Crystal record: Ra2CdSeO6 (Fm-3m)

This crystal was modelled from Ra2ZnTeO6 (Fm-3m; itself a constructed crystal) by replacing Te by Se, then replacing Zn by Cd.

How was it computed?
r2SCAN: meta-GGA DFT (our DFT code), gave the structure
HSE06: hybrid DFT (our DFT code), relaxed for itself
PBEsol: plane-wave DFT (our DFT code), relaxed for itself

Computing times, on virtual CPUs of a shared AMD EPYC server
Method | k-points | One run
r2SCAN (our DFT code) | 7×7×7 | 27 s on 1 CPU
r2SCAN (VASP) | 7×7×7 | not given
PBEsol (our DFT code) | 7×7×7 | 40 s on 1 CPU
LAK (VASP) | 7×7×7 | not given
MGGAC (VASP) | 7×7×7 | not given
HSE06 (our DFT code) | 7×7×7 | 30 s on 12 CPUs
One run is the wall time to compute the 10-atom cell from scratch, at fixed geometry with those k-points, plus any analysis of its bands, orbitals and charges, which differs between methods.

Spin-orbit coupling is left out of the properties listed below, though the crystal holds Ra.

What does the calculation predict?
Property | r2SCAN | HSE06 | PBEsol
Band gap (eV) | 0.24 | 1.45 | 0.00
Formation energy (eV/atom) | −1.814 | −1.627 | −1.712
Volume per atom (Å³) | 14.29 | 14.16 | 14.06
Bulk modulus (GPa) | n/a | 121 | 119
Harmonic-mean electron mass (m_e) | n/a | 0.210 | n/a
Shear modulus (GPa) | n/a | 56 | 57

The r2SCAN gap is so narrow that the bands may be crossed or inverted.

What is known of its stability?
At 0 K, r2SCAN finds no imaginary vibration at the zone centre.

Where are the atoms?
The crystal is cubic (Fm-3m). Its primitive cell in POSCAR format:
Ra2CdSeO6
1.0
0 4.1497 4.1497
4.1497 0 4.1497
4.1497 4.1497 0
O Cd Se Ra
6 1 1 2
Direct
0.7213 0.2787 0.2787
0.2787 0.7213 0.7213
0.2787 0.7213 0.2787
0.7213 0.2787 0.7213
0.2787 0.2787 0.7213
0.7213 0.7213 0.2787
0 0 0
0.5 0.5 0.5
0.25 0.25 0.25
0.75 0.75 0.75

Cd has 6 O at 2.31 Å; Se has 6 O at 1.84 Å.